Relaxed structures from a DFT study of gaseous WO2(NEtMe)2; name: bis(ethylmethylamido)dioxotungsten

They can include metastable forms and fragments. An ion may have rearranged or come apart. Learned potentials proposed many of the starting structures.

The neutral form of WO2(NEtMe)2 (6 C, 16 H, 2 N, 2 O and 1 W atoms, singlet), relaxed in ωB97X-D3(BJ):
27
pbc="F F F"
W 0.732 1.29 -0.416
O 2.333 1.132 0.185
O 0.339 2.843 -1.028
C 0.461 0.545 3.329
C -0.079 -0.1 2.056
N -0.476 0.878 1.04
C -1.762 1.52 1.265
H -0.287 1.202 3.799
H 0.742 -0.225 4.065
H 1.355 1.145 3.096
H 0.695 -0.76 1.63
H -0.948 -0.747 2.28
H -2.579 0.776 1.249
H -1.788 2.039 2.238
H -1.955 2.266 0.482
C 0.252 -2.438 -1.339
C 1.172 -1.308 -1.796
N 0.511 -0.004 -1.844
C -0.414 0.184 -2.953
H -0.15 -2.23 -0.334
H 0.802 -3.392 -1.3
H -0.6 -2.572 -2.023
H 2.035 -1.23 -1.116
H 1.58 -1.531 -2.8
H 0.09 -0.034 -3.912
H -0.766 1.224 -2.981
H -1.297 -0.475 -2.872

The cation of WO2(NEtMe)2 (6 C, 16 H, 2 N, 2 O and 1 W atoms, charge +1, doublet), relaxed in ωB97X-D3(BJ):
27
pbc="F F F"
W 1.434 -0.18 0.15
O 2.245 -1.667 0.015
O 2.505 1.133 0.29
C -0.25 2.22 1.564
C -0.37 0.904 2.314
N 0.129 -0.257 1.555
C -0.27 -1.541 2.15
H -0.775 2.17 0.594
H -0.725 3.021 2.148
H 0.797 2.51 1.399
H 0.171 0.946 3.275
H -1.427 0.692 2.55
H 0.056 -1.58 3.202
H -1.368 -1.633 2.119
H 0.181 -2.382 1.609
C -0.759 -2.017 -1.497
C -0.272 -0.871 -2.37
N 0.392 0.184 -1.625
C 0.407 1.492 -2.245
H 0.077 -2.533 -1.002
H -1.27 -2.759 -2.126
H -1.479 -1.661 -0.744
H 0.479 -1.23 -3.105
H -1.087 -0.416 -2.958
H 0.777 1.397 -3.282
H 1.035 2.191 -1.681
H -0.631 1.868 -2.302

The anion of WO2(NEtMe)2 (6 C, 16 H, 2 N, 2 O and 1 W atoms, charge -1, doublet), relaxed in ωB97X-D3(BJ):
27
pbc="F F F"
W 0.216 -0.849 1.354
O 1.606 -1.898 1.563
O -0.929 -0.77 2.681
C -3.073 -0.159 -0.269
C -1.689 -0.163 -0.931
N -0.775 -1.153 -0.392
C -1.112 -2.508 -0.774
H -3.607 -1.11 -0.43
H -2.963 -0.016 0.819
H -3.704 0.653 -0.673
H -1.809 -0.319 -2.028
H -1.237 0.832 -0.794
H -0.323 -3.198 -0.435
H -2.071 -2.872 -0.346
H -1.191 -2.605 -1.879
C 2.91 0.743 -0.679
C 1.431 1.147 -0.613
N 0.824 0.972 0.693
C 1.273 1.948 1.665
H 3.024 -0.302 -0.349
H 3.302 0.837 -1.708
H 3.536 1.372 -0.023
H 0.873 0.532 -1.336
H 1.328 2.207 -0.938
H 2.348 1.857 1.932
H 1.116 2.984 1.293
H 0.697 1.837 2.597

The neutral form of WO(NEtMe)2 (6 C, 16 H, 2 N, 1 O and 1 W atoms, singlet), relaxed in ωB97X-D3(BJ):
26
pbc="F F F"
W -0.923 -0.286 0.091
O -2.433 -0.907 0.518
C -2.504 1.803 2.136
C -1.09 2.258 1.818
N -0.365 1.363 0.92
C 0.984 1.836 0.648
H -2.507 0.821 2.631
H -3.11 1.717 1.221
H -2.986 2.532 2.805
H -1.113 3.263 1.355
H -0.507 2.355 2.753
H 0.969 2.817 0.14
H 1.531 1.13 0.004
H 1.561 1.932 1.584
C 2.499 -1.716 -1.165
C 1.305 -1.022 -1.816
N 0.026 -1.36 -1.193
C -0.505 -2.657 -1.613
H 2.401 -2.811 -1.205
H 2.583 -1.425 -0.106
H 3.434 -1.442 -1.68
H 1.441 0.071 -1.779
H 1.248 -1.276 -2.89
H -1.468 -2.852 -1.126
H 0.185 -3.474 -1.345
H -0.657 -2.67 -2.707

The cation of WO(NEtMe)2 (6 C, 16 H, 2 N, 1 O and 1 W atoms, charge +1, doublet), relaxed in ωB97X-D3(BJ):
26
pbc="F F F"
W -0.935 -0.276 0.059
O -2.427 -0.898 0.497
C -2.486 1.764 2.144
C -1.075 2.217 1.819
N -0.357 1.335 0.878
C 0.997 1.813 0.575
H -2.499 0.78 2.636
H -3.119 1.716 1.245
H -2.944 2.488 2.833
H -1.083 3.223 1.367
H -0.464 2.277 2.735
H 0.954 2.796 0.081
H 1.529 1.112 -0.084
H 1.578 1.9 1.506
C 2.482 -1.662 -1.065
C 1.318 -1.009 -1.801
N 0.009 -1.334 -1.195
C -0.538 -2.632 -1.64
H 2.384 -2.757 -1.04
H 2.55 -1.301 -0.026
H 3.428 -1.422 -1.573
H 1.434 0.085 -1.829
H 1.28 -1.333 -2.853
H -1.488 -2.848 -1.134
H 0.177 -3.434 -1.407
H -0.707 -2.601 -2.727

The anion of WO(NEtMe)2 (6 C, 16 H, 2 N, 1 O and 1 W atoms, charge -1, doublet), relaxed in ωB97X-D3(BJ):
26
pbc="F F F"
W -0.598 0.316 -0.41
O -1.346 1.204 -1.688
C -1.675 2.924 1.334
C -1.446 1.727 2.248
N -0.92 0.579 1.552
C -0.739 -0.558 2.427
H -2.385 2.674 0.53
H -0.735 3.223 0.845
H -2.073 3.78 1.908
H -0.754 2.02 3.071
H -2.406 1.465 2.748
H -0.04 -0.322 3.261
H -0.318 -1.41 1.869
H -1.693 -0.902 2.882
C 0.846 -1.87 -3.172
C 0.797 -2.068 -1.652
N 0.978 -0.847 -0.887
C 2.351 -0.391 -0.872
H 1.818 -1.468 -3.501
H 0.064 -1.153 -3.471
H 0.676 -2.823 -3.706
H -0.184 -2.498 -1.388
H 1.567 -2.817 -1.355
H 2.447 0.478 -0.203
H 2.729 -0.075 -1.867
H 3.038 -1.188 -0.503

The neutral form of WO2(NEtMe) (3 C, 8 H, 1 N, 2 O and 1 W atoms, doublet), relaxed in ωB97X-D3(BJ):
15
pbc="F F F"
W 1.81 0.311 -0.854
O 3.176 -0.711 -1.023
O 1.559 1.465 -2.097
C -1.25 1.434 -0.478
C -1.03 0.142 0.292
N 0.347 -0.348 0.228
C 0.542 -1.57 1.014
H -1.051 1.306 -1.552
H -2.291 1.768 -0.358
H -0.593 2.237 -0.107
H -1.702 -0.649 -0.089
H -1.286 0.287 1.358
H -0.13 -2.37 0.658
H 1.579 -1.925 0.931
H 0.321 -1.377 2.077

The cation of WO2(NEtMe) (3 C, 8 H, 1 N, 2 O and 1 W atoms, charge +1, singlet), relaxed in ωB97X-D3(BJ):
15
pbc="F F F"
W 1.376 0.544 -0.989
O 2.948 -0.027 -0.839
O 0.775 0.033 -2.488
C -0.979 1.568 -0.291
C -1.003 0.081 0.089
N 0.385 -0.388 0.298
C 0.609 -1.575 1.115
H -0.521 1.803 -1.291
H -1.997 1.952 -0.462
H -0.535 2.186 0.509
H -1.516 -0.54 -0.665
H -1.535 -0.02 1.048
H 0.053 -2.428 0.693
H 1.681 -1.806 1.133
H 0.258 -1.383 2.14

The anion of WO2(NEtMe) (3 C, 8 H, 1 N, 2 O and 1 W atoms, charge -1, singlet), relaxed in ωB97X-D3(BJ):
15
pbc="F F F"
W 1.797 0.244 -0.953
O 3.302 -0.63 -0.929
O 1.671 1.651 -1.968
C -1.265 1.401 -0.507
C -1.028 0.148 0.325
N 0.303 -0.4 0.17
C 0.5 -1.589 0.979
H -1.118 1.195 -1.579
H -2.29 1.776 -0.351
H -0.549 2.193 -0.237
H -1.778 -0.624 0.051
H -1.207 0.379 1.398
H -0.216 -2.39 0.702
H 1.518 -1.983 0.841
H 0.361 -1.372 2.058
